Relaxed crystal structures

Sc17Zr18Mo (P312), relaxed in PBEsol:
{"group": "P312", "cell": {"a": 9.583, "c": 10.187}, "sites": [["Mo", "1a", 0, 0, 0], ["Sc", "6l", 0.3239, 0.0007, 0.0141], ["Sc", "1c", "1/3", "2/3", 0], ["Sc", "1e", "2/3", "1/3", 0], ["Sc", "1b", 0, 0, 0.5], ["Sc", "6l", 0.3333, -0.0006, 0.4859], ["Sc", "1d", "1/3", "2/3", 0.5], ["Sc", "1f", "2/3", "1/3", 0.5], ["Zr", "6l", 0.1216, 0.209, 0.245], ["Zr", "6l", 0.4568, 0.8823, 0.248], ["Zr", "6l", 0.7879, 0.5465, 0.2508]]}

Sc17Zr18Re (P312), relaxed in PBEsol:
{"group": "P312", "cell": {"a": 9.565, "c": 10.175}, "sites": [["Re", "1a", 0, 0, 0], ["Sc", "6l", 0.3218, 0.0018, 0.0156], ["Sc", "1c", "1/3", "2/3", 0], ["Sc", "1e", "2/3", "1/3", 0], ["Sc", "1b", 0, 0, 0.5], ["Sc", "6l", 0.3331, -0.001, 0.4848], ["Sc", "1d", "1/3", "2/3", 0.5], ["Sc", "1f", "2/3", "1/3", 0.5], ["Zr", "6l", 0.1228, 0.207, 0.2433], ["Zr", "6l", 0.4578, 0.8817, 0.2471], ["Zr", "6l", 0.788, 0.5452, 0.2515]]}

Sc17Zr18Re (C2), relaxed in PBEsol:
{"group": "C2", "cell": {"a": 10.644, "b": 16.613, "c": 9.563, "beta": 107.38}, "sites": [["Re", "2a", 0, 0.0013, 0], ["Sc", "2a", 0, 0.3326, 0], ["Sc", "2a", 0, 0.6691, 0], ["Sc", "2b", 0, 0.1662, 0.5], ["Sc", "2b", 0, 0.4999, 0.5], ["Sc", "2b", 0, 0.835, 0.5], ["Sc", "4c", 0.0154, 0.0018, 0.6859], ["Sc", "4c", 0.0137, 0.3334, 0.6713], ["Sc", "4c", 0.0158, 0.6678, 0.6746], ["Sc", "4c", 0.0176, 0.1609, 0.1678], ["Sc", "4c", 0.0152, 0.4994, 0.1705], ["Sc", "4c", 0.0162, 0.8404, 0.1638], ["Zr", "4c", 0.2517, 0.288, 0.2481], ["Zr", "4c", 0.2476, 0.6215, 0.253], ["Zr", "4c", 0.2445, 0.9583, 0.2449], ["Zr", "4c", 0.2424, 0.1006, 0.061], ["Zr", "4c", 0.2555, 0.438, 0.0611], ["Zr", "4c", 0.2544, 0.7685, 0.0711], ["Zr", "4c", 0.2533, 0.1094, 0.4344], ["Zr", "4c", 0.2524, 0.4413, 0.4314], ["Zr", "4c", 0.2476, 0.7748, 0.4286]]}
